Relaxed structures from a DFT study of gaseous HfCp2(OMe)2; name: bis(cyclopentadienyl)dimethoxohafnium

They can include metastable forms and fragments. An ion may have rearranged or come apart. Learned potentials proposed many of the starting structures.

The neutral form of HfCp2(OMe)2 (12 C, 16 H, 1 Hf and 2 O atoms, singlet), relaxed in ωB97X-D3(BJ):
31
pbc="F F F"
Hf 0.069 0.052 0.026
C 1.639 1.821 -0.89
C 0.517 1.807 -1.747
C 0.494 0.553 -2.418
C 1.611 -0.194 -1.985
C 2.31 0.572 -1.024
H 1.937 2.642 -0.239
H -0.219 2.604 -1.852
H -0.259 0.22 -3.132
H 1.846 -1.215 -2.281
H 3.217 0.268 -0.501
C 0.408 1.508 2.066
C -0.804 0.817 2.292
C -0.512 -0.56 2.412
C 0.896 -0.722 2.295
C 1.465 0.552 2.085
H 0.515 2.584 1.931
H -1.8 1.258 2.291
H -1.241 -1.356 2.558
H 1.437 -1.668 2.328
H 2.525 0.767 1.958
C -2.676 0.535 -1.445
O -1.819 0.492 -0.346
H -2.685 -0.425 -1.994
H -3.711 0.747 -1.118
H -2.385 1.328 -2.162
C -0.573 -3.026 0.196
O 0.013 -1.885 -0.351
H -0.15 -3.269 1.191
H -0.4 -3.9 -0.459
H -1.666 -2.907 0.317

The cation of HfCp2(OMe)2 (12 C, 16 H, 1 Hf and 2 O atoms, charge +1, doublet), relaxed in ωB97X-D3(BJ):
31
pbc="F F F"
Hf -0.096 -0.095 -0.033
C 1.146 -0.363 -2.163
C 2.061 0.265 -1.296
C 1.567 1.576 -1.014
C 0.337 1.742 -1.701
C 0.073 0.547 -2.41
H 1.232 -1.371 -2.568
H 2.996 -0.163 -0.932
H 2.088 2.346 -0.447
H -0.29 2.634 -1.692
H -0.797 0.351 -3.038
C 0.556 1.735 1.826
C -0.615 1.128 2.237
C -0.303 -0.243 2.571
C 1.09 -0.472 2.303
C 1.636 0.727 1.874
H 0.685 2.787 1.569
H -1.596 1.591 2.326
H -1.007 -0.978 2.966
H 1.618 -1.413 2.451
H 2.687 0.921 1.657
C -3.198 0.687 -0.713
O -1.965 0.237 -0.217
H -3.054 1.281 -1.632
H -3.85 -0.171 -0.943
H -3.702 1.321 0.036
C 0.146 -3.372 -0.213
O -0.04 -2 0.019
H 0.605 -3.847 0.67
H 0.811 -3.53 -1.079
H -0.822 -3.858 -0.414

The anion of HfCp2(OMe)2 (12 C, 16 H, 1 Hf and 2 O atoms, charge -1, doublet), relaxed in ωB97X-D3(BJ):
31
pbc="F F F"
Hf -0.047 -0.262 0.075
C 1.968 -1.81 0.25
C 2.427 -0.544 0.65
C 1.728 -0.152 1.83
C 0.837 -1.223 2.161
C 0.972 -2.248 1.171
H 2.24 -2.318 -0.675
H 3.122 0.081 0.089
H 1.895 0.758 2.407
H 0.22 -1.284 3.055
H 0.45 -3.205 1.146
C -2.417 -0.768 0.706
C -2.529 0.054 -0.451
C -2.014 1.328 -0.155
C -1.559 1.334 1.2
C -1.832 0.034 1.738
H -2.748 -1.803 0.792
H -2.863 -0.28 -1.434
H -1.885 2.139 -0.872
H -1.167 2.194 1.743
H -1.694 -0.264 2.775
C 1.244 2.467 -0.642
O 0.815 1.24 -1.098
H 1.716 3.061 -1.459
H 2.001 2.393 0.174
H 0.418 3.096 -0.232
C -0.255 -0.79 -3.012
O -0.213 -1.289 -1.723
H -1.282 -0.462 -3.307
H 0.047 -1.566 -3.754
H 0.407 0.088 -3.15
